Relaxed surfaces of Na2Li2B2O5 (Cmcm)

Miller indices refer to the conventional cell with roughly a = 3.3 Å, b = 10.0 Å, c = 13.4 Å. A slab's termination, or an adsorbate's site, needn't be the most stable one. Unless it was free, the lattice is the bulk crystal's, which may come from another functional.

A (110) slab (16 B, 16 Li, 16 Na and 40 O atoms), relaxed in r2SCAN:
88
Lattice="5.251 0 0 0 13.3652 0 0 0 27.2689" pbc="T T F"
Na 5.245 6.704 7.649
Na 1.351 2.94 8.036
O 3.529 3.376 8.261
B 4.089 4.631 8.538
O 3.26 5.73 8.468
Li 2.974 12.62 8.495
O 2.877 1.143 8.562
Li 2.871 7.583 8.572
B 3.882 2.036 8.699
O 4.364 8.535 8.729
O 0.162 4.769 8.823
O 4.44 11.671 9.039
B 0.38 8.759 9.123
O 5.092 1.792 9.235
O 0.959 10.012 9.275
B 0.465 11.369 9.278
O 1.222 7.673 9.388
Li 1.642 5.661 9.544
O 1.439 12.263 9.634
Li 1.384 0.795 9.652
Na 3.115 10.169 10.065
Na 4.384 6.668 10.545
Na 4.222 0.031 10.613
Na 0.172 3.25 10.96
Li 1.775 7.622 11.326
O 2.396 3.354 11.519
O 2.049 5.678 11.45
Li 1.743 12.459 11.514
O 1.922 1.052 11.621
B 2.926 4.653 11.71
B 2.842 2.038 11.837
O 3.34 8.521 11.828
O 4.201 4.866 12.1
O 3.298 11.584 12.078
O 4.085 1.802 12.315
B 4.594 8.736 12.278
B 4.574 11.346 12.43
O 0.225 7.709 12.523
O 5.104 10.031 12.537
Li 0.512 5.758 12.667
O 0.21 12.347 12.73
Li 0.424 0.916 12.835
Na 2.051 10.03 13.227
Na 3.253 6.694 13.559
Na 3.162 0.012 13.71
Na 4.364 3.347 14.042
Li 0.74 7.598 14.434
O 0.954 5.664 14.539
Li 0.652 12.44 14.602
O 0.939 1.026 14.746
O 1.311 3.348 14.732
B 1.841 4.663 14.839
B 1.822 2.053 14.991
O 2.331 8.485 14.954
O 3.117 4.901 15.191
O 2.214 11.549 15.169
O 3.076 1.838 15.441
B 3.573 8.721 15.432
O 4.493 7.735 15.647
B 3.489 11.335 15.559
O 4.019 10.037 15.75
Li 4.672 5.776 15.755
O 4.366 12.361 15.819
Li 4.64 0.94 15.943
Na 0.992 9.932 16.309
Na 2.193 6.713 16.656
Na 2.031 13.351 16.724
Na 3.3 3.486 17.203
O 4.976 5.581 17.634
Li 5.031 7.478 17.617
Li 4.773 12.343 17.725
O 5.193 0.99 17.881
O 0.205 3.329 17.994
B 0.699 4.686 17.991
O 1.323 8.474 18.034
B 0.784 2.076 18.146
O 1.975 4.988 18.23
O 1.002 11.451 18.446
O 2.052 1.852 18.54
B 2.533 8.719 18.57
Li 3.544 0.9 18.696
O 3.538 7.826 18.706
B 2.326 11.314 18.731
Li 3.442 5.938 18.774
O 3.155 12.412 18.801
O 2.886 10.058 19.008
Na 5.064 9.623 19.233
Na 1.17 0.021 19.62

A (110) slab (16 B, 16 Li, 16 Na and 40 O atoms), relaxed in r2SCAN with the first 38 atoms held:
88
Lattice="5.251 0 0 0 13.3652 0 0 0 26.8846" pbc="T T F"
Li 1.727 7.601 11.425
Li 1.727 12.447 11.425
O 1.991 1.021 11.511
O 1.991 5.662 11.511
O 2.345 3.341 11.627
B 2.869 2.035 11.799
B 2.869 4.647 11.799
O 3.304 8.492 11.942
O 3.304 11.555 11.942
O 4.133 1.81 12.215
O 4.133 4.873 12.215
B 4.568 8.718 12.357
B 4.568 11.33 12.357
O 5.092 10.024 12.529
O 0.195 7.704 12.645
O 0.195 12.344 12.645
Li 0.459 0.919 12.732
Li 0.459 5.764 12.732
Na 2.037 10.024 13.25
Na 3.208 0 13.634
Na 3.208 6.683 13.634
Na 4.378 3.341 14.019
Li 0.706 7.601 14.537
Li 0.706 12.447 14.537
O 0.969 1.021 14.623
O 0.969 5.662 14.623
O 1.323 3.341 14.74
B 1.847 2.035 14.912
B 1.847 4.647 14.912
O 2.282 8.492 15.054
O 2.282 11.555 15.054
O 3.112 1.81 15.327
O 3.112 4.873 15.327
B 3.546 8.718 15.47
B 3.546 11.33 15.47
O 4.07 10.024 15.641
O 4.424 7.704 15.758
O 4.424 12.344 15.758
Na 5.177 6.685 7.657
Na 5.177 13.362 7.657
Na 1.323 3.341 7.923
O 3.085 1.002 8.496
O 3.428 3.341 8.526
O 3.085 5.681 8.496
Li 2.825 7.546 8.588
Li 2.825 12.501 8.588
B 3.956 2.036 8.685
B 3.956 4.647 8.685
O 4.329 8.486 8.818
O 4.329 11.562 8.818
O 0.013 1.84 8.987
O 0.013 4.843 8.987
B 0.34 8.732 9.212
B 0.34 11.316 9.212
O 0.878 10.024 9.384
O 1.218 7.696 9.462
O 1.218 12.352 9.462
Li 1.533 0.956 9.668
Li 1.533 5.726 9.668
Na 3.1 10.024 10.157
Na 4.283 0.011 10.692
Na 4.283 6.672 10.692
Na 0.158 3.341 11.004
Li 4.647 0.909 15.925
Li 4.647 5.773 15.925
Na 0.994 10.024 16.393
Na 2.114 6.746 16.852
Na 2.114 13.302 16.852
Na 3.354 3.341 17.306
O 5.076 1.075 17.775
O 5.076 5.608 17.775
Li 4.937 7.538 17.771
Li 4.937 12.51 17.771
B 0.753 2.028 18.142
B 0.753 4.655 18.142
O 0.223 3.341 18.229
O 1.17 8.55 18.156
O 1.17 11.498 18.156
O 2.05 1.753 18.318
O 2.05 4.929 18.318
O 3.358 7.786 18.724
B 2.394 8.739 18.699
B 2.394 11.309 18.699
O 3.358 12.262 18.724
Li 3.48 0.78 18.913
Li 3.48 5.903 18.913
O 2.76 10.024 19.213
Na 5.022 10.024 19.299

A (100) slab (28 B, 28 Li, 28 Na and 70 O atoms), relaxed in r2SCAN:
154
Lattice="9.978 0 0 0 13.3652 0 0 0 24.647" pbc="T T F"
O 3.708 3.341 6.871
O 6.27 10.024 6.871
B 4.08 2.029 7.277
B 4.08 4.654 7.277
B 5.898 8.711 7.277
B 5.898 11.336 7.277
Li 6.813 0.685 7.423
Li 6.813 5.998 7.423
Li 3.165 7.367 7.423
Li 3.165 12.68 7.423
O 3.009 1.177 7.473
O 5.354 1.695 7.548
O 5.354 4.987 7.548
O 3.009 5.506 7.473
O 6.969 7.859 7.473
O 4.624 8.378 7.548
O 4.624 11.67 7.548
O 6.969 12.189 7.473
Na 1.639 3.341 7.609
Na 8.339 10.024 7.609
Na 0 0 7.677
Na 0 6.683 7.677
Na 6.14 3.341 8.914
Na 3.838 10.024 8.914
O 8.171 1.001 8.968
O 0.415 1.853 8.998
B 9.051 2.051 9.005
O 8.476 3.341 9.031
B 9.051 4.631 9.005
O 0.415 4.83 8.998
O 8.171 5.682 8.968
O 1.807 7.683 8.968
O 9.563 8.536 8.998
B 0.927 8.734 9.005
O 1.502 10.024 9.031
B 0.927 11.314 9.005
O 9.563 11.512 8.998
O 1.807 12.364 8.968
Na 4.989 0 9.107
Li 2.112 0.943 9.072
Li 2.112 5.739 9.072
Na 4.989 6.683 9.107
Li 7.866 7.626 9.072
Li 7.866 12.422 9.072
O 3.539 3.341 10.541
O 6.439 10.024 10.541
Na 0 0 10.723
Li 7.074 0.939 10.67
O 3.164 1.022 10.698
O 5.421 1.813 10.722
B 4.095 2.034 10.656
Na 1.229 3.341 10.699
B 4.095 4.649 10.656
O 5.421 4.87 10.722
O 3.164 5.661 10.698
Li 7.074 5.744 10.67
Na 0 6.683 10.723
Li 2.904 7.622 10.67
O 6.814 7.705 10.698
O 4.557 8.495 10.722
B 5.883 8.717 10.656
Na 8.749 10.024 10.699
B 5.883 11.331 10.656
O 4.557 11.553 10.722
O 6.814 12.343 10.698
Li 2.904 12.426 10.67
Na 4.989 0 12.323
Li 2.12 0.911 12.323
O 8.179 1.02 12.323
O 0.451 1.813 12.323
B 9.096 2.038 12.323
Na 6.219 3.341 12.323
O 8.545 3.341 12.323
B 9.096 4.645 12.323
O 0.451 4.869 12.323
O 8.179 5.663 12.323
Li 2.12 5.772 12.323
Na 4.989 6.683 12.323
Li 7.858 7.594 12.323
O 1.799 7.702 12.323
O 9.527 8.496 12.323
B 0.882 8.72 12.323
O 1.433 10.024 12.323
Na 3.759 10.024 12.323
B 0.882 11.328 12.323
O 9.527 11.552 12.323
O 1.799 12.346 12.323
Li 7.858 12.454 12.323
Na 0 0 13.924
O 3.164 1.022 13.949
O 5.421 1.813 13.925
Na 1.229 3.341 13.948
O 5.421 4.87 13.925
O 3.164 5.661 13.949
Na 0 6.683 13.924
O 6.814 7.705 13.949
O 4.557 8.495 13.925
Na 8.749 10.024 13.948
O 4.557 11.553 13.925
O 6.814 12.343 13.949
Li 7.074 0.939 13.977
B 4.095 2.034 13.991
B 4.095 4.649 13.991
Li 7.074 5.744 13.977
Li 2.904 7.622 13.977
B 5.883 8.717 13.991
B 5.883 11.331 13.991
Li 2.904 12.426 13.977
O 3.539 3.341 14.106
O 6.439 10.024 14.106
Na 4.989 0 15.54
Na 4.989 6.683 15.54
Li 2.112 0.943 15.575
O 0.415 1.853 15.649
B 9.051 2.051 15.642
O 8.476 3.341 15.616
B 9.051 4.631 15.642
O 0.415 4.83 15.649
Li 2.112 5.739 15.575
Li 7.866 7.626 15.575
O 9.563 8.536 15.649
B 0.927 8.734 15.642
O 1.502 10.024 15.616
B 0.927 11.314 15.642
O 9.563 11.512 15.649
Li 7.866 12.422 15.575
O 8.171 1.001 15.679
Na 6.14 3.341 15.733
O 8.171 5.682 15.679
O 1.807 7.683 15.679
Na 3.838 10.024 15.733
O 1.807 12.364 15.679
Na 0 0 16.97
Na 1.639 3.341 17.038
Na 0 6.683 16.97
Na 8.339 10.024 17.038
O 5.354 1.695 17.099
O 5.354 4.987 17.099
O 4.624 8.378 17.099
O 4.624 11.67 17.099
Li 6.813 0.685 17.224
O 3.009 1.177 17.174
O 3.009 5.506 17.174
Li 6.813 5.998 17.224
Li 3.165 7.367 17.224
O 6.969 7.859 17.174
O 6.969 12.189 17.174
Li 3.165 12.68 17.224
B 4.08 2.029 17.37
B 4.08 4.654 17.37
B 5.898 8.711 17.37
B 5.898 11.336 17.37
O 3.708 3.341 17.776
O 6.27 10.024 17.776

A (111) slab (16 B, 16 Li, 16 Na and 40 O atoms), relaxed in r2SCAN with the first 36 atoms held:
88
Lattice="5.251 0 0 1.0217 13.7228 0 0 0 26.6668" pbc="T T F"
O 3.304 10.227 11.136
Na 4.378 1.755 11.295
O 5.092 8.602 11.36
O 1.991 13.081 11.358
B 4.568 9.913 11.489
Na 3.208 5.097 11.679
B 1.847 0.281 11.869
O 1.323 1.592 11.998
O 5.446 10.835 12
Na 2.037 8.438 12.062
O 4.133 13.69 12.222
O 0.969 3.878 12.411
B 1.847 2.825 12.461
Li 5.71 12.705 12.524
Li 0.706 5.787 12.766
O 3.112 2.95 12.917
Na 3.208 11.605 13.194
O 2.282 6.537 13.472
Li 4.688 3.701 13.623
B 3.546 6.663 13.928
Li 5.957 10.506 13.865
O 4.424 5.61 13.978
O 2.282 9.521 14.167
Na 3.357 1.05 14.327
O 4.07 7.896 14.391
O 0.969 12.375 14.389
B 3.546 9.207 14.52
Na 2.186 4.391 14.71
B 1.847 13.298 14.9
O 0.301 0.886 15.029
O 4.424 10.129 15.031
Na 1.015 7.732 15.093
O 3.112 12.984 15.253
O 5.198 3.172 15.442
B 0.825 2.119 15.492
Li 4.688 11.999 15.555
Li 2.361 7.885 7.109
O 4.065 7.982 7.594
B 5.387 8.082 7.785
O 0.871 9.329 7.813
Li 2.969 12.044 7.861
O 0.966 7.01 7.99
O 4.402 10.991 8.24
B 5.679 10.615 8.298
Na 0.338 2.132 8.397
O 1.908 0.127 8.461
O 2.527 2.378 8.739
Na 4.257 5.876 8.661
B 2.894 0.989 8.811
O 1.426 11.359 8.903
Na 2.987 9.392 9.034
O 4.112 0.633 9.279
Li 1.394 13.273 9.341
B 3.046 3.538 9.368
O 2.184 4.556 9.618
Li 1.717 6.433 9.642
O 4.365 3.61 9.702
Na 4.207 12.348 10.098
Li 0.547 4.413 10.531
O 3.259 7.26 10.519
Li 1.738 11.221 10.781
B 4.534 7.359 10.922
O 5.402 6.299 11.014
Li 4.934 5.054 15.691
O 2.082 2.252 15.987
Na 2.089 10.933 16.049
O 1.213 5.762 16.612
Li 3.662 3.106 16.718
O 3.481 5.067 16.937
Li 4.739 9.737 16.865
B 2.486 5.969 17.015
Na 2.291 0.31 17.272
O 0.975 8.721 17.406
O 5.083 11.763 17.55
Na 1.005 3.623 17.635
O 2.862 7.238 17.601
B 2.3 8.519 17.647
Na 4.985 6.827 17.829
O 3.135 9.558 17.983
B 5.968 12.688 18.09
Li 3.47 11.366 18.301
O 1.992 12.335 18.331
O 4.419 0.231 18.405
O 4.278 2.559 18.505
B 5.111 1.491 18.626
O 1.169 1.572 18.885
Na 1.097 10.335 18.949
Li 2.829 1.842 19.33

A (112) slab (16 B, 16 Li, 16 Na and 40 O atoms), relaxed in r2SCAN:
88
Lattice="5.251 0 0 2.0434 14.7436 0 0 0 26.2712" pbc="T T F"
Li 3.772 8.024 7.545
O 2.949 0.538 7.823
Na 1.469 2.54 7.913
B 3.987 1.323 8.153
O 3.714 2.737 8.178
O 5.356 8.311 8.205
O 5.208 0.862 8.528
O 2.325 7.476 8.469
B 1.395 8.477 8.54
Li 1.516 0.055 8.732
Na 6.115 13.538 8.939
Na 5.628 6.081 8.967
B 4.174 3.73 9.082
O 1.919 9.696 9.081
O 5.487 3.763 9.446
O 5.319 11.242 9.398
O 3.268 4.622 9.554
B 6.592 10.869 9.604
Li 3.805 12.12 9.627
Na 4.095 9.242 9.93
Li 2.938 6.451 9.991
O 4.034 13.865 10.337
O 2.196 11.644 10.369
Li 1.674 4.286 10.497
Na 5.385 1.625 10.73
O 4.453 7.084 10.955
B 4.91 14.723 10.974
O 2.347 1.267 11.243
O 1.379 6.138 11.25
O 6.163 14.363 11.301
B 5.715 7.149 11.416
Li 2.477 13.348 11.365
Na 4.367 4.755 11.68
Na 5.326 12.12 11.805
B 2.825 2.38 12
O 6.194 8.285 12.128
Li 2.743 10.881 12.124
O 1.9 3.36 12.21
O 4.338 9.861 12.19
O 4.09 2.444 12.464
B 5.609 9.52 12.5
Na 3.12 7.85 12.706
Li 1.788 5.178 12.898
O 3.035 12.563 13.071
O 6.445 10.354 13.2
Li 5.649 2.996 13.373
Na 4.316 0.324 13.565
O 3.347 5.73 13.807
B 3.871 13.398 13.772
O 5.537 4.814 14.062
Li 6.737 12.037 14.147
O 5.142 13.057 14.081
O 3.287 14.633 14.144
B 4.612 5.794 14.271
Na 4.154 10.797 14.466
Na 3.07 3.419 14.592
B 1.722 1.025 14.855
Li 1.752 9.569 14.906
O 0.807 2.036 15.022
O 5.09 6.907 15.028
O 3.318 8.554 14.97
O 2.984 1.09 15.316
B 4.571 8.195 15.297
Na 2.052 6.549 15.542
Li 5.763 3.888 15.775
O 5.446 9.053 15.935
O 2.034 11.273 15.902
Li 4.499 1.723 16.28
Na 5.385 13.676 16.341
Li 5.675 10.798 16.644
O 4.168 3.552 16.717
B 2.889 12.048 16.667
O 1.95 4.411 16.826
O 4.161 11.676 16.873
B 3.263 4.444 17.189
O 2.311 13.221 17.191
Na 1.809 2.093 17.305
Na 3.365 9.38 17.332
Li 5.921 8.119 17.539
O 2.229 7.312 17.743
B 2.835 14.441 17.731
O 5.112 0.697 17.802
O 3.723 5.437 18.094
B 3.45 6.851 18.118
O 4.124 14.607 18.066
Na 5.968 5.634 18.358
O 4.488 7.635 18.448
Li 3.665 0.15 18.726
